Relaxed crystal structures

NaBiV2O6 (I4mm), relaxed in r2SCAN+U:
{"group": "I4mm", "cell": {"a": 5.283, "c": 9.204}, "sites": [["Na", "2a", 0, 0, 0.03], ["Bi", "2a", 0, 0, 0.5138], ["V", "4b", 0, 0.5, 0.3128], ["O", "4b", 0, 0.5, 0.1336], ["O", "8c", 0.2441, 0.2441, 0.3779]]}

SrCaVO4 (I4mm), relaxed in r2SCAN+U:
{"group": "I4mm", "cell": {"a": 3.87, "c": 11.934}, "sites": [["V", "2a", 0, 0, 0], ["Sr", "2a", 0, 0, 0.3555], ["Ca", "2a", 0, 0, 0.6364], ["O", "4b", 0, 0.5, 0.0021], ["O", "2a", 0, 0, 0.1555], ["O", "2a", 0, 0, 0.837]]}

BaSrVO4 (I4mm), relaxed in r2SCAN+U:
{"group": "I4mm", "cell": {"a": 3.976, "c": 12.71}, "sites": [["V", "2a", 0, 0, 0], ["Ba", "2a", 0, 0, 0.3543], ["Sr", "2a", 0, 0, 0.6339], ["O", "4b", 0, 0.5, 1.0028], ["O", "2a", 0, 0, 0.1478], ["O", "2a", 0, 0, 0.8499]]}
